Relaxed structures: I4/mcm Fe2B(001) on Pm-3m TbZn(100)

1 cell of Fe2B(001) on 2 of TbZn(100), with [100] along [011]; the film is strained by −1.3% and −1.3% in the plane and +1.4% along its normal. The learned potential PET-MAD placed the film on the substrate, for up to three pairs of terminations. DFT then relaxed up to 6 Å on each side of the interface, with the rest of the substrate held and the rest of the film rigid, and the same atoms of each slab alone.

The interface (12 B, 24 Fe, 8 Tb and 8 Zn atoms), relaxed in r2SCAN+rVV10:
52
Lattice="3.5462 3.5462 0 -3.5462 3.5462 0 0 0 40.32" pbc="T T F"
Zn -1.772 5.316 7.388
Zn 1.774 5.316 7.388
Tb -0.002 3.541 8.997
Tb -0.002 7.088 8.997
Zn -1.771 1.774 10.79
Zn -1.771 5.321 10.79
Tb 0 0 12.557
Tb 0 3.546 12.557
Zn -1.773 1.773 14.33
Zn 1.773 1.773 14.33
Tb -0.001 3.546 16.105
Tb 3.546 3.545 16.105
Zn 1.771 1.773 17.842
Zn 1.772 5.317 17.842
Tb -0.002 3.544 19.746
Tb 3.544 3.544 19.746
B 1.771 1.771 21.188
B 1.771 5.317 21.187
Fe -0.002 1.259 22.194
Fe -1.264 3.544 22.194
Fe 1.259 3.544 22.194
Fe -0.002 5.829 22.194
B 1.771 1.771 23.257
B 1.771 5.317 23.258
Fe -0.002 2.361 24.326
Fe -2.366 3.544 24.326
Fe 2.361 3.544 24.326
Fe -0.002 4.727 24.326
B 1.771 1.771 25.403
B 1.771 5.317 25.403
Fe -0.002 1.182 26.464
Fe -1.187 3.544 26.464
Fe 1.182 3.544 26.464
Fe -0.002 5.905 26.464
B 1.771 1.771 27.535
B 1.771 5.317 27.535
Fe -0.002 2.359 28.607
Fe -2.364 3.544 28.607
Fe 2.359 3.544 28.607
Fe -0.002 4.728 28.607
B 1.771 1.771 29.678
B 1.771 5.317 29.678
Fe -0.002 1.182 30.75
Fe -1.187 3.544 30.75
Fe 1.182 3.544 30.75
Fe -0.002 5.905 30.75
B 1.771 1.771 31.821
B 1.771 5.317 31.821
Fe -0.002 2.359 32.893
Fe -2.364 3.544 32.893
Fe 2.359 3.544 32.893
Fe -0.002 4.728 32.893

The strained slab of I4/mcm Fe2B(001) alone (12 B and 24 Fe atoms), relaxed in r2SCAN+rVV10:
36
Lattice="3.5462 3.5462 0 -3.5462 3.5462 0 0 0 25.6" pbc="T T F"
B 1.771 1.77 7.253
B 1.771 5.316 7.253
Fe -0.002 1.194 7.953
Fe -1.2 3.543 7.953
Fe 1.195 3.543 7.953
Fe -0.002 5.892 7.952
B 1.771 1.77 9.111
B 1.77 5.317 9.111
Fe -0.002 2.363 10.123
Fe -2.368 3.544 10.123
Fe 2.363 3.544 10.123
Fe -0.002 4.724 10.123
B 1.771 1.77 11.193
B 1.771 5.317 11.193
Fe -0.003 1.182 12.264
Fe -1.187 3.544 12.264
Fe 1.182 3.544 12.264
Fe -0.002 5.905 12.264
B 1.771 1.77 13.336
B 1.771 5.317 13.336
Fe -0.003 2.359 14.407
Fe -2.364 3.544 14.407
Fe 2.359 3.544 14.407
Fe -0.002 4.728 14.407
B 1.771 1.77 15.479
B 1.771 5.317 15.479
Fe -0.003 1.182 16.55
Fe -1.187 3.544 16.55
Fe 1.182 3.544 16.55
Fe -0.002 5.905 16.55
B 1.771 1.77 17.622
B 1.771 5.317 17.622
Fe -0.003 2.359 18.693
Fe -2.364 3.544 18.693
Fe 2.359 3.544 18.693
Fe -0.002 4.728 18.693

The interface (12 B, 24 Fe, 8 Tb and 8 Zn atoms), relaxed in r2SCAN+rVV10:
52
Lattice="3.5462 3.5462 0 -3.5462 3.5462 0 0 0 38.4" pbc="T T F"
Tb -0.003 3.541 6.954
Tb -0.003 7.087 6.954
Zn 1.772 1.773 8.59
Zn 1.772 5.319 8.59
Tb 0 0 10.435
Tb 0 3.546 10.435
Zn -1.773 1.773 12.199
Zn 1.773 1.773 12.199
Tb 0 0 13.972
Tb 0 3.546 13.972
Zn -1.47 1.772 15.852
Zn 1.476 1.774 15.85
Tb 0.004 3.862 17.519
Tb 0.004 6.776 17.519
Zn -1.267 1.772 18.669
Zn 1.275 1.773 18.669
B -1.77 3.545 19.787
B 1.777 3.545 19.788
Fe 0.004 0.592 20.698
Fe 0.003 2.953 20.698
Fe -1.128 5.318 20.755
Fe 1.137 5.319 20.755
B -1.77 3.546 21.737
B 1.777 3.545 21.735
Fe -1.187 1.772 22.849
Fe 1.195 1.772 22.849
Fe 0.004 4.119 22.852
Fe 0.004 6.518 22.852
B -1.769 3.545 23.941
B 1.777 3.545 23.941
Fe 0.004 0.588 24.99
Fe 0.004 2.957 24.99
Fe -1.181 5.319 24.99
Fe 1.189 5.319 24.99
B -1.769 3.545 26.062
B 1.777 3.545 26.062
Fe -1.181 1.772 27.133
Fe 1.188 1.772 27.133
Fe 0.004 4.134 27.133
Fe 0.004 6.503 27.133
B -1.769 3.545 28.205
B 1.777 3.545 28.205
Fe 0.004 0.588 29.276
Fe 0.004 2.957 29.276
Fe -1.181 5.319 29.276
Fe 1.189 5.319 29.276
B -1.769 3.545 30.348
B 1.777 3.545 30.348
Fe -1.181 1.772 31.419
Fe 1.188 1.772 31.419
Fe 0.004 4.134 31.419
Fe 0.004 6.503 31.419

The interface (12 B, 24 Fe, 8 Tb and 8 Zn atoms), relaxed in r2SCAN+rVV10:
52
Lattice="3.5462 3.5462 0 -3.5462 3.5462 0 0 0 38.4" pbc="T T F"
Tb -0.003 3.541 6.522
Tb -0.003 7.087 6.522
Zn 1.772 1.773 8.158
Zn 1.772 5.319 8.158
Tb 0 0 10.003
Tb 0 3.546 10.003
Zn -1.773 1.773 11.767
Zn 1.773 1.773 11.767
Tb 0 0 13.54
Tb 0 3.546 13.54
Zn -1.77 1.773 15.316
Zn -1.77 5.319 15.315
Tb -3.541 3.546 17.031
Tb 0.005 3.546 17.031
Zn -1.767 1.773 18.401
Zn -1.767 5.319 18.415
Fe -0.001 1.281 20.113
Fe -1.273 3.536 20.113
Fe 1.291 3.555 20.113
Fe 0.017 5.81 20.113
B -1.764 5.318 21.248
B -1.764 1.772 21.27
Fe 0.013 2.363 22.249
Fe -2.355 3.548 22.249
Fe 2.373 3.542 22.249
Fe 0.006 4.728 22.249
B -1.763 1.772 23.281
B -1.764 5.318 23.291
Fe 0.009 1.187 24.377
Fe -1.178 3.544 24.377
Fe 1.198 3.546 24.377
Fe 0.011 5.904 24.377
B -1.763 1.772 25.444
B -1.763 5.318 25.444
Fe 0.01 2.361 26.515
Fe -2.352 3.545 26.515
Fe 2.372 3.545 26.515
Fe 0.01 4.73 26.515
B -1.763 1.772 27.587
B -1.763 5.318 27.587
Fe 0.01 1.184 28.658
Fe -1.175 3.545 28.658
Fe 1.195 3.545 28.658
Fe 0.01 5.907 28.658
B -1.763 1.772 29.73
B -1.763 5.318 29.73
Fe 0.01 2.361 30.801
Fe -2.352 3.545 30.801
Fe 2.372 3.545 30.801
Fe 0.01 4.73 30.801
B -1.763 1.772 31.872
B -1.763 5.318 31.872

The strained slab of I4/mcm Fe2B(001) alone (12 B and 24 Fe atoms), relaxed in r2SCAN+rVV10:
36
Lattice="3.5462 3.5462 0 -3.5462 3.5462 0 0 0 25.6" pbc="T T F"
Fe 0.01 1.235 6.919
Fe -1.227 3.545 6.919
Fe 1.247 3.544 6.919
Fe 0.01 5.854 6.919
B -1.763 1.771 8.002
B -1.763 5.318 8.002
Fe 0.01 2.361 9.056
Fe -2.352 3.544 9.056
Fe 2.373 3.545 9.056
Fe 0.01 4.728 9.056
B -1.763 1.771 10.114
B -1.763 5.317 10.114
Fe 0.01 1.182 11.195
Fe -1.174 3.544 11.195
Fe 1.194 3.544 11.195
Fe 0.01 5.907 11.195
B -1.763 1.771 12.264
B -1.763 5.317 12.264
Fe 0.01 2.36 13.336
Fe -2.351 3.544 13.336
Fe 2.372 3.544 13.336
Fe 0.01 4.729 13.336
B -1.763 1.771 14.407
B -1.763 5.317 14.407
Fe 0.01 1.183 15.479
Fe -1.174 3.544 15.479
Fe 1.195 3.544 15.479
Fe 0.01 5.906 15.479
B -1.763 1.771 16.55
B -1.763 5.317 16.55
Fe 0.01 2.36 17.622
Fe -2.351 3.544 17.622
Fe 2.372 3.544 17.622
Fe 0.01 4.729 17.622
B -1.763 1.771 18.693
B -1.763 5.317 18.693
